Relaxed structures: I41/a ZrGeO4(001) on Pnma ScAlO3(100)

3 cells of ZrGeO4(001) on 2 of ScAlO3(100), with [100] along [001]; the film is strained by +1.2% and −1.6% in the plane and +0.4% along its normal. The learned potential PET-MAD placed the film on the substrate, for up to three pairs of terminations. DFT then relaxed up to 6 Å on each side of the interface, with the rest of the substrate held and the rest of the film rigid, and the same atoms of each slab alone.

The strained slab of I41/a ZrGeO4(001) alone (21 Ge, 84 O and 21 Zr atoms), relaxed in r2SCAN+rVV10:
126
Lattice="4.9255 0 0 0 14.3663 0 0 0 30.72" pbc="T T F"
O 0.341 1.972 6.53
O 2.769 4.713 6.529
O 0.341 6.761 6.529
O 2.77 9.502 6.529
O 0.341 11.549 6.53
O 2.77 14.29 6.529
Ge 4.018 0.948 7.261
Ge 4.018 5.737 7.261
Ge 4.018 10.525 7.261
Zr 1.555 3.342 7.489
Zr 1.555 8.131 7.489
Zr 1.555 12.92 7.489
O 3.13 2.178 8.21
O 4.906 4.506 8.21
O 3.13 6.967 8.21
O 4.906 9.295 8.21
O 3.13 11.756 8.21
O 4.906 14.084 8.21
O 0.708 2.247 9.232
O 2.402 4.438 9.232
O 0.708 7.035 9.232
O 2.402 9.226 9.232
O 0.708 11.824 9.232
O 2.402 14.015 9.232
Zr 4.018 3.342 10.041
Zr 4.018 8.13 10.041
Zr 4.018 12.919 10.041
Ge 1.555 0.948 10.076
Ge 1.555 5.737 10.076
Ge 1.555 10.525 10.076
O 0.236 0.118 10.917
O 2.874 1.778 10.916
O 0.237 4.907 10.917
O 2.874 6.566 10.917
O 0.236 9.695 10.917
O 2.874 11.355 10.916
O 0.242 2.522 11.838
O 2.868 4.162 11.838
O 0.242 7.311 11.838
O 2.868 8.951 11.838
O 0.242 12.099 11.838
O 2.868 13.74 11.838
Zr 4.018 0.947 12.714
Ge 1.555 3.342 12.7
Zr 4.018 5.735 12.714
Ge 1.555 8.13 12.7
Zr 4.018 10.524 12.714
Ge 1.555 12.919 12.7
O 2.402 2.065 13.582
O 0.704 4.615 13.583
O 2.402 6.854 13.582
O 0.704 9.403 13.583
O 2.402 11.643 13.582
O 0.704 14.192 13.583
O 4.864 2.065 14.482
O 3.168 4.616 14.481
O 4.864 6.853 14.482
O 3.168 9.404 14.481
O 4.864 11.642 14.482
O 3.168 14.193 14.481
Zr 1.554 0.948 15.35
Ge 4.018 3.342 15.363
Zr 1.554 5.737 15.35
Ge 4.018 8.131 15.363
Zr 1.554 10.526 15.35
Ge 4.018 12.919 15.363
O 2.706 2.522 16.225
O 0.406 4.161 16.224
O 2.706 7.311 16.225
O 0.406 8.95 16.224
O 2.706 12.1 16.225
O 0.406 13.739 16.224
O 2.705 0.128 17.134
O 0.405 1.768 17.134
O 2.705 4.916 17.134
O 0.405 6.557 17.134
O 2.705 9.705 17.134
O 0.405 11.345 17.134
Ge 4.017 0.947 17.996
Zr 1.555 3.341 18.009
Ge 4.017 5.736 17.996
Zr 1.555 8.13 18.009
Ge 4.017 10.525 17.996
Zr 1.555 12.918 18.009
O 3.167 2.22 18.879
O 4.865 4.46 18.878
O 3.167 7.009 18.879
O 4.865 9.248 18.878
O 3.167 11.798 18.879
O 4.865 14.037 18.878
O 0.707 2.233 19.799
O 2.401 4.45 19.799
O 0.707 7.022 19.799
O 2.401 9.238 19.799
O 0.707 11.811 19.799
O 2.401 14.027 19.799
Zr 4.015 3.341 20.647
Zr 4.015 8.13 20.647
Zr 4.015 12.919 20.647
Ge 1.554 0.947 20.673
Ge 1.554 5.736 20.673
Ge 1.554 10.525 20.673
O 0.222 0.11 21.479
O 2.888 1.782 21.482
O 0.222 4.899 21.479
O 2.888 6.571 21.482
O 0.222 9.687 21.479
O 2.888 11.36 21.482
O 0.305 2.461 22.512
O 2.806 4.221 22.511
O 0.305 7.25 22.512
O 2.806 9.01 22.511
O 0.305 12.038 22.512
O 2.806 13.798 22.511
Zr 4.018 0.946 23.232
Zr 4.018 5.734 23.232
Zr 4.018 10.523 23.232
Ge 1.555 3.341 23.448
Ge 1.555 8.129 23.448
Ge 1.555 12.918 23.448
O 2.616 2.126 24.191
O 0.495 4.557 24.189
O 2.616 6.915 24.191
O 0.495 9.346 24.189
O 2.616 11.704 24.191
O 0.495 14.135 24.189
